Relaxed structures: P-3m1 SrMg2Bi2(0001) on Cmc21 Cs2S3(110)

8 cells of SrMg2Bi2(0001) on 3 of Cs2S3(110), with [1-100] along [001]; the film is strained by +4.6% and −3.9% in the plane and +0.1% along its normal. The learned potential PET-MAD placed the film on the substrate, for up to three pairs of terminations. DFT then relaxed up to 6 Å on each side of the interface, with the rest of the substrate held and the rest of the film rigid, and the same atoms of each slab alone.

The interface (48 Bi, 36 Cs, 48 Mg, 54 S and 24 Sr atoms), relaxed in r2SCAN+rVV10:
210
Lattice="0 7.9851 0 -20.0572 0 0 0 0 56" pbc="T T F"
S -16.403 6.792 7.198
S -9.717 6.792 7.198
S -3.032 6.792 7.198
Cs -19.731 7.778 7.155
Cs -13.045 7.778 7.155
Cs -6.359 7.778 7.155
S -17.557 5.604 8.445
S -10.871 5.604 8.445
S -4.185 5.604 8.445
Cs -16.593 1.892 9.01
Cs -9.907 1.892 9.01
Cs -3.222 1.892 9.01
S -19.934 2.611 9.401
S -13.249 2.611 9.401
S -6.563 2.611 9.401
S -18.091 6.726 10.119
S -11.406 6.726 10.119
S -4.72 6.726 10.119
Cs -14.737 5.738 10.275
Cs -8.052 5.738 10.275
Cs -1.366 5.738 10.275
S -13.865 1.475 11.038
S -7.179 1.475 11.038
S -0.494 1.475 11.038
S -15.207 2.646 12.132
S -8.521 2.646 12.132
S -1.835 2.646 12.132
Cs -18.549 3.948 12.431
Cs -11.863 3.948 12.431
Cs -5.177 3.948 12.431
Cs -17.337 7.94 13.279
Cs -10.652 7.94 13.279
Cs -3.966 7.94 13.279
S -13.994 6.638 13.577
S -7.308 6.638 13.577
S -0.622 6.638 13.577
S -15.323 5.485 14.69
S -8.637 5.485 14.69
S -1.951 5.485 14.69
Cs -14.368 1.725 15.358
Cs -7.682 1.725 15.358
Cs -0.997 1.725 15.358
S -17.686 2.646 15.673
S -11.001 2.646 15.673
S -4.315 2.646 15.673
S -15.914 6.638 16.319
S -9.228 6.638 16.319
S -2.543 6.638 16.319
Cs -19.232 5.717 16.634
Cs -12.547 5.717 16.634
Cs -5.861 5.717 16.634
S -18.278 1.493 17.303
S -11.592 1.493 17.303
S -4.906 1.493 17.303
S -19.607 2.646 18.415
S -12.921 2.646 18.415
S -6.235 2.646 18.415
Cs -16.263 3.948 18.713
Cs -9.577 3.948 18.713
Cs -2.892 3.948 18.713
Cs -15.052 7.94 19.562
Cs -8.366 7.94 19.562
Cs -1.68 7.94 19.562
S -11.64 6.604 19.928
S -4.985 6.661 19.923
S -18.343 6.582 20.01
S -13.05 5.47 20.979
S -6.379 5.499 20.97
S -19.747 5.482 21.102
Cs -12.191 1.696 21.615
Cs -18.78 1.694 21.702
Cs -5.609 1.796 21.744
S -15.495 2.833 21.786
S -8.915 2.774 21.815
S -2.294 2.595 22.046
S -13.779 6.7 22.498
S -7.133 6.691 22.506
S -0.351 6.703 22.655
Cs -10.468 6.003 23.215
Cs -3.771 6.106 23.159
Cs -17.016 5.892 23.282
S -15.723 1.498 23.36
S -9.24 1.457 23.377
S -2.911 1.674 23.803
Cs -0.37 3.786 24.548
S -10.669 2.377 24.608
Cs -13.652 3.923 24.571
Cs -7.531 3.999 24.732
S -4.162 3.09 24.774
S -16.848 2.441 24.854
Mg -10.372 2.461 27.084
Mg -5.012 2.54 27.094
Mg -15.742 2.482 27.155
Mg -12.953 6.723 27.518
Mg -17.957 6.632 27.627
Mg -2.927 6.587 27.596
Mg -7.923 6.734 27.56
Bi -15.452 5.292 27.944
Bi -10.434 5.314 27.853
Bi -13.037 1.475 27.99
Bi -7.756 1.481 27.977
Mg -0.4 2.541 27.985
Bi -5.432 5.281 27.98
Bi -0.406 5.333 28.112
Bi -18.005 1.299 28.422
Bi -2.843 1.26 28.363
Sr -10.437 0.061 30.13
Sr -15.396 0.026 30.212
Sr -5.453 0.031 30.206
Sr -12.935 4.012 30.177
Sr -7.939 4.005 30.185
Sr -17.882 4.026 30.295
Sr -2.989 4.008 30.285
Sr -0.41 7.917 30.381
Bi -15.448 2.72 32.245
Bi -10.434 2.72 32.245
Bi -5.42 2.72 32.245
Bi -0.406 2.72 32.245
Bi -17.956 6.712 32.245
Bi -12.941 6.712 32.245
Bi -7.927 6.712 32.245
Bi -2.913 6.712 32.245
Mg -17.955 1.446 33.207
Mg -12.941 1.446 33.207
Mg -7.926 1.446 33.207
Mg -2.912 1.446 33.207
Mg -15.448 5.439 33.207
Mg -10.434 5.439 33.207
Mg -5.419 5.439 33.207
Mg -0.405 5.439 33.207
Mg -15.448 2.668 35.19
Mg -10.434 2.668 35.19
Mg -5.419 2.668 35.19
Mg -0.405 2.668 35.19
Mg -17.955 6.66 35.19
Mg -12.941 6.66 35.19
Mg -7.926 6.66 35.19
Mg -2.912 6.66 35.19
Bi -17.956 1.394 36.153
Bi -12.941 1.394 36.153
Bi -7.927 1.394 36.153
Bi -2.913 1.394 36.153
Bi -15.448 5.387 36.153
Bi -10.434 5.387 36.153
Bi -5.42 5.387 36.153
Bi -0.405 5.387 36.153
Sr -15.448 0.061 38.173
Sr -10.434 0.061 38.173
Sr -5.419 0.061 38.173
Sr -0.405 0.061 38.173
Sr -17.955 4.053 38.173
Sr -12.941 4.053 38.173
Sr -7.926 4.053 38.173
Sr -2.912 4.053 38.173
Bi -15.448 2.72 40.193
Bi -10.434 2.72 40.193
Bi -5.42 2.72 40.193
Bi -0.406 2.72 40.193
Bi -17.956 6.712 40.193
Bi -12.941 6.712 40.193
Bi -7.927 6.712 40.193
Bi -2.913 6.712 40.193
Mg -17.955 1.446 41.154
Mg -12.941 1.446 41.154
Mg -7.926 1.446 41.154
Mg -2.912 1.446 41.154
Mg -15.448 5.439 41.154
Mg -10.434 5.439 41.154
Mg -5.419 5.439 41.154
Mg -0.405 5.439 41.154
Mg -15.448 2.668 43.137
Mg -10.434 2.668 43.137
Mg -5.419 2.668 43.137
Mg -0.405 2.668 43.137
Mg -17.955 6.66 43.137
Mg -12.941 6.66 43.137
Mg -7.926 6.66 43.137
Mg -2.912 6.66 43.137
Bi -17.956 1.394 44.101
Bi -12.941 1.394 44.101
Bi -7.927 1.394 44.101
Bi -2.913 1.394 44.101
Bi -15.448 5.387 44.101
Bi -10.434 5.387 44.101
Bi -5.42 5.387 44.101
Bi -0.405 5.387 44.101
Sr -15.443 0.097 46.134
Sr -10.428 0.097 46.134
Sr -5.414 0.097 46.134
Sr -0.4 0.097 46.134
Sr -17.95 4.09 46.134
Sr -12.936 4.09 46.134
Sr -7.921 4.09 46.134
Sr -2.907 4.09 46.134
Bi -15.45 2.751 48.273
Bi -10.435 2.751 48.273
Bi -5.421 2.751 48.273
Bi -0.407 2.751 48.273
Bi -17.957 6.743 48.273
Bi -12.943 6.743 48.273
Bi -7.928 6.743 48.273
Bi -2.914 6.743 48.273
Mg -17.959 1.489 48.837
Mg -12.944 1.489 48.837
Mg -7.93 1.489 48.837
Mg -2.916 1.489 48.837
Mg -15.452 5.482 48.837
Mg -10.437 5.482 48.837
Mg -5.423 5.482 48.837
Mg -0.409 5.482 48.837

The strained slab of P-3m1 SrMg2Bi2(0001) alone (48 Bi, 48 Mg and 24 Sr atoms), relaxed in r2SCAN+rVV10:
120
Lattice="0 7.9851 0 -20.0572 0 0 0 0 34.56" pbc="T T F"
Mg -15.454 2.617 6.592
Mg -10.44 2.617 6.592
Mg -5.425 2.617 6.592
Mg -0.411 2.616 6.591
Mg -17.961 6.609 6.592
Mg -12.947 6.609 6.592
Mg -7.933 6.609 6.591
Mg -2.919 6.609 6.593
Bi -17.961 1.359 7.183
Bi -12.947 1.358 7.183
Bi -7.932 1.358 7.182
Bi -2.918 1.359 7.183
Bi -15.454 5.351 7.182
Bi -10.44 5.351 7.183
Bi -5.426 5.351 7.184
Bi -0.411 5.351 7.182
Sr -15.451 0.015 9.339
Sr -10.437 0.014 9.339
Sr -5.423 0.014 9.34
Sr -0.409 0.015 9.338
Sr -17.958 4.007 9.339
Sr -12.944 4.007 9.34
Sr -7.926 4.008 9.337
Sr -2.914 4.006 9.34
Bi -15.451 2.721 11.352
Bi -10.437 2.721 11.352
Bi -5.422 2.721 11.352
Bi -0.408 2.721 11.352
Bi -17.958 6.713 11.352
Bi -12.944 6.713 11.352
Bi -7.929 6.713 11.352
Bi -2.915 6.713 11.352
Mg -17.957 1.447 12.313
Mg -12.943 1.447 12.313
Mg -7.929 1.447 12.313
Mg -2.915 1.447 12.313
Mg -15.45 5.44 12.313
Mg -10.436 5.44 12.313
Mg -5.422 5.44 12.313
Mg -0.407 5.44 12.313
Mg -15.45 2.669 14.296
Mg -10.436 2.669 14.296
Mg -5.422 2.669 14.296
Mg -0.407 2.669 14.296
Mg -17.957 6.662 14.296
Mg -12.943 6.662 14.296
Mg -7.929 6.662 14.296
Mg -2.914 6.662 14.296
Bi -17.958 1.395 15.259
Bi -12.944 1.395 15.259
Bi -7.929 1.395 15.259
Bi -2.915 1.395 15.259
Bi -15.451 5.388 15.259
Bi -10.436 5.388 15.259
Bi -5.422 5.388 15.259
Bi -0.408 5.388 15.259
Sr -15.45 0.062 17.28
Sr -10.436 0.062 17.28
Sr -5.422 0.062 17.28
Sr -0.407 0.062 17.28
Sr -17.957 4.054 17.28
Sr -12.943 4.054 17.28
Sr -7.929 4.054 17.28
Sr -2.915 4.054 17.28
Bi -15.451 2.721 19.299
Bi -10.437 2.721 19.299
Bi -5.422 2.721 19.299
Bi -0.408 2.721 19.299
Bi -17.958 6.713 19.299
Bi -12.944 6.713 19.299
Bi -7.929 6.713 19.299
Bi -2.915 6.713 19.299
Mg -17.957 1.447 20.261
Mg -12.943 1.447 20.261
Mg -7.929 1.447 20.261
Mg -2.915 1.447 20.261
Mg -15.45 5.44 20.261
Mg -10.436 5.44 20.261
Mg -5.422 5.44 20.261
Mg -0.407 5.44 20.261
Mg -15.45 2.669 22.244
Mg -10.436 2.669 22.244
Mg -5.422 2.669 22.244
Mg -0.407 2.669 22.244
Mg -17.957 6.662 22.244
Mg -12.943 6.662 22.244
Mg -7.929 6.662 22.244
Mg -2.914 6.662 22.244
Bi -17.958 1.395 23.207
Bi -12.944 1.395 23.207
Bi -7.929 1.395 23.207
Bi -2.915 1.395 23.207
Bi -15.451 5.388 23.207
Bi -10.436 5.388 23.207
Bi -5.422 5.388 23.207
Bi -0.408 5.388 23.207
Sr -15.445 0.099 25.24
Sr -10.431 0.099 25.24
Sr -5.417 0.099 25.24
Sr -0.402 0.099 25.24
Sr -17.952 4.091 25.24
Sr -12.938 4.091 25.24
Sr -7.924 4.091 25.24
Sr -2.909 4.091 25.24
Bi -15.452 2.752 27.379
Bi -10.438 2.752 27.379
Bi -5.424 2.752 27.379
Bi -0.409 2.752 27.379
Bi -17.959 6.745 27.379
Bi -12.945 6.745 27.379
Bi -7.931 6.745 27.379
Bi -2.917 6.745 27.379
Mg -17.961 1.49 27.944
Mg -12.947 1.49 27.944
Mg -7.932 1.49 27.944
Mg -2.918 1.49 27.944
Mg -15.454 5.483 27.944
Mg -10.44 5.483 27.944
Mg -5.425 5.483 27.944
Mg -0.411 5.483 27.944
